Relaxed structures: Fm-3m Pt(111) on Pm-3m TmAu(110)

10 cells of Pt(111) on 4 of TmAu(110), with [1-21] along [1-10]; the film is strained by +3.0% and +0.9% in the plane and −2.3% along its normal. The learned potential PET-MAD placed the film on the substrate, for up to three pairs of terminations. DFT then relaxed up to 6 Å on each side of the interface, with the rest of the substrate held and the rest of the film rigid, and the same atoms of each slab alone.

The interface (Au20Pt60Tm20), relaxed in r2SCAN+rVV10:
100
Lattice="0 4.9633 0 -14.0382 0 0 0 0 38.4" pbc="T T F"
Tm -10.53 4.962 7.3
Tm -7.02 4.962 7.3
Tm -3.51 4.962 7.3
Tm -0.001 4.962 7.3
Au -12.289 2.479 7.609
Au -8.779 2.479 7.609
Au -5.27 2.479 7.609
Au -1.76 2.479 7.609
Au -12.284 4.957 9.794
Au -8.775 4.957 9.794
Au -5.265 4.957 9.794
Au -1.755 4.957 9.794
Tm -10.531 2.475 9.992
Tm -7.022 2.475 9.992
Tm -3.512 2.475 9.992
Tm -0.003 2.475 9.992
Tm -10.529 0 12.54
Tm -7.019 0 12.54
Tm -3.51 0 12.54
Tm 0 0 12.54
Au -12.283 2.482 12.54
Au -8.774 2.482 12.54
Au -5.264 2.482 12.54
Au -1.755 2.482 12.54
Au -8.808 0.037 14.96
Au -5.23 0.039 14.955
Tm -14.036 2.49 14.998
Tm -10.525 2.484 15.049
Tm -7.017 2.466 14.984
Tm -3.51 2.483 15.048
Au -12.264 4.931 14.951
Au -1.771 4.933 14.954
Au -8.721 2.337 17.367
Au -5.311 2.331 17.371
Au -12.317 2.585 17.367
Au -1.716 2.578 17.363
Tm -7.017 4.802 17.514
Tm -14.036 0.109 17.568
Tm -3.5 4.948 17.628
Tm -10.538 4.96 17.633
Pt -12.546 1.054 19.681
Pt -1.446 1.069 19.689
Pt -6.99 1.422 19.7
Pt -14.011 3.437 19.716
Pt -8.443 3.864 19.677
Pt -5.546 3.877 19.67
Pt -9.723 1.318 19.802
Pt -4.258 1.332 19.8
Pt -11.235 3.571 19.8
Pt -2.747 3.59 19.8
Pt -14.011 0.284 21.971
Pt -11.197 0.362 22.018
Pt -8.377 0.429 22.02
Pt -5.605 0.432 22.018
Pt -2.788 0.369 22.022
Pt -6.992 2.946 22.024
Pt -12.626 2.779 22.056
Pt -1.357 2.784 22.057
Pt -9.802 2.911 22.075
Pt -4.182 2.919 22.074
Pt -8.388 2.035 24.247
Pt -5.595 2.037 24.246
Pt -12.607 4.472 24.235
Pt -1.377 4.474 24.237
Pt -14.011 1.959 24.257
Pt -11.201 2 24.258
Pt -2.783 2.003 24.258
Pt -9.792 4.519 24.259
Pt -6.991 4.526 24.252
Pt -4.192 4.522 24.26
Pt -12.607 1.179 26.432
Pt -9.799 1.179 26.432
Pt -6.992 1.179 26.432
Pt -4.184 1.179 26.432
Pt -1.376 1.179 26.432
Pt -14.011 3.66 26.432
Pt -11.203 3.66 26.432
Pt -8.395 3.66 26.432
Pt -5.588 3.66 26.432
Pt -2.78 3.66 26.432
Pt -14.009 0.343 28.626
Pt -11.202 0.343 28.626
Pt -8.394 0.343 28.626
Pt -5.587 0.343 28.626
Pt -2.779 0.343 28.626
Pt -12.606 2.825 28.626
Pt -9.798 2.825 28.626
Pt -6.99 2.825 28.626
Pt -4.183 2.825 28.626
Pt -1.375 2.825 28.626
Pt -14.007 1.993 30.858
Pt -11.2 1.993 30.858
Pt -8.392 1.993 30.858
Pt -5.584 1.993 30.858
Pt -2.777 1.993 30.858
Pt -12.604 4.475 30.858
Pt -9.796 4.475 30.858
Pt -6.988 4.475 30.858
Pt -4.181 4.475 30.858
Pt -1.373 4.475 30.858

The strained slab of Fm-3m Pt(111) alone (Pt60), relaxed in r2SCAN+rVV10:
60
Lattice="0 4.9633 0 -14.0382 0 0 0 0 25.6" pbc="T T F"
Pt -12.596 1.228 7.311
Pt -9.788 1.228 7.311
Pt -6.981 1.227 7.311
Pt -4.173 1.227 7.312
Pt -1.365 1.226 7.311
Pt -13.999 3.708 7.311
Pt -11.193 3.709 7.311
Pt -8.385 3.71 7.312
Pt -5.577 3.709 7.311
Pt -2.768 3.708 7.311
Pt -14.003 0.376 9.536
Pt -11.196 0.378 9.536
Pt -8.388 0.379 9.537
Pt -5.58 0.378 9.537
Pt -2.772 0.378 9.536
Pt -12.599 2.858 9.537
Pt -9.792 2.86 9.537
Pt -6.984 2.86 9.536
Pt -4.176 2.86 9.537
Pt -1.368 2.858 9.536
Pt -14.005 2.018 11.719
Pt -11.197 2.018 11.719
Pt -8.389 2.019 11.719
Pt -5.582 2.019 11.719
Pt -2.775 2.019 11.719
Pt -12.601 4.5 11.719
Pt -9.793 4.501 11.719
Pt -6.986 4.501 11.719
Pt -4.178 4.501 11.719
Pt -1.371 4.5 11.719
Pt -12.602 1.178 13.897
Pt -9.794 1.178 13.897
Pt -6.986 1.178 13.897
Pt -4.179 1.178 13.897
Pt -1.371 1.178 13.897
Pt -14.005 3.66 13.897
Pt -11.198 3.66 13.897
Pt -8.39 3.66 13.897
Pt -5.582 3.66 13.897
Pt -2.775 3.66 13.897
Pt -14.004 0.343 16.091
Pt -11.197 0.343 16.091
Pt -8.389 0.343 16.091
Pt -5.581 0.343 16.091
Pt -2.774 0.343 16.091
Pt -12.6 2.825 16.091
Pt -9.793 2.825 16.091
Pt -6.985 2.825 16.091
Pt -4.177 2.825 16.091
Pt -1.37 2.825 16.091
Pt -14.002 1.993 18.323
Pt -11.194 1.993 18.323
Pt -8.387 1.993 18.323
Pt -5.579 1.993 18.323
Pt -2.772 1.993 18.323
Pt -12.598 4.475 18.323
Pt -9.791 4.475 18.323
Pt -6.983 4.475 18.323
Pt -4.175 4.475 18.323
Pt -1.368 4.475 18.323
